Relaxed crystal structures

Li2EuTa2O7 (I4/mmm), relaxed in r2SCAN:
{"group": "I4/mmm", "cell": {"a": 3.944, "c": 18.207}, "sites": [["Li", "4d", 0, 0.5, 0.25], ["Eu", "2a", 0, 0, 0], ["Ta", "4e", 0, 0, 0.3852], ["O", "2b", 0, 0, 0.5], ["O", "4e", 0, 0, 0.2822], ["O", "8g", 0, 0.5, 0.1028]]}

LiTaTeO6 (P-421m), relaxed in r2SCAN:
{"group": "P-42_1m", "cell": {"a": 4.773, "c": 9.064}, "sites": [["Li", "2a", 0, 0, 0], ["Ta", "2c", 0, 0.5, 0.3973], ["Te", "2c", 0, 0.5, 0.7627], ["O", "4e", 0.2914, 0.7914, 0.1115], ["O", "4e", 0.3097, 0.8097, 0.4194], ["O", "4e", 0.2836, 0.7836, 0.7268]]}

LiTaWO6 (Immm), relaxed in r2SCAN:
{"group": "Immm", "cell": {"a": 5.56, "b": 5.493, "c": 7.676}, "sites": [["Li", "2b", 0, 0.5, 0.5], ["Ta", "2a", 0, 0, 0], ["W", "2c", 0.5, 0.5, 0], ["O", "4i", 0, 0, 0.2551], ["O", "8n", 0.26, 0.2477, 0]]}

LiTaWO6 (Cmm2), relaxed in r2SCAN:
{"group": "Cmm2", "cell": {"a": 6.62, "b": 6.595, "c": 9.506}, "sites": [["Li", "4c", 0.25, 0.25, 0.995], ["W", "2b", 0, 0.5, 0.2307], ["Ta", "2a", 0, 0, 0.4049], ["W", "2b", 0, 0.5, 0.5872], ["Ta", "2a", 0, 0, 0.7668], ["O", "4d", 0.2963, 0, 0.1132], ["O", "4e", 0, 0.2194, 0.2756], ["O", "4d", 0.3029, 0, 0.4221], ["O", "4e", 0, 0.2065, 0.5689], ["O", "4d", 0.2919, 0, 0.71], ["O", "4e", 0, 0.2078, 0.889]]}

LiMgTaO4 (Imma), relaxed in r2SCAN:
{"group": "Imma", "cell": {"a": 5.976, "b": 6.117, "c": 8.656}, "sites": [["Li", "4e", 0, 0.25, 0.3548], ["Ta", "4a", 0, 0, 0], ["Mg", "4d", 0.25, 0.25, 0.75], ["O", "8h", 0, 0.9797, 0.2242], ["O", "8i", 0.2218, 0.25, -0.0015]]}

LiCrTaO6 (P-421m), relaxed in r2SCAN:
{"group": "P-42_1m", "cell": {"a": 4.612, "c": 8.951}, "sites": [["Li", "2a", 0, 0, 0], ["Ta", "2c", 0, 0.5, 0.4065], ["Cr", "2c", 0, 0.5, 0.7753], ["O", "4e", 0.3034, 0.8034, 0.1122], ["O", "4e", 0.3022, 0.8022, 0.4213], ["O", "4e", 0.2655, 0.7655, 0.7319]]}
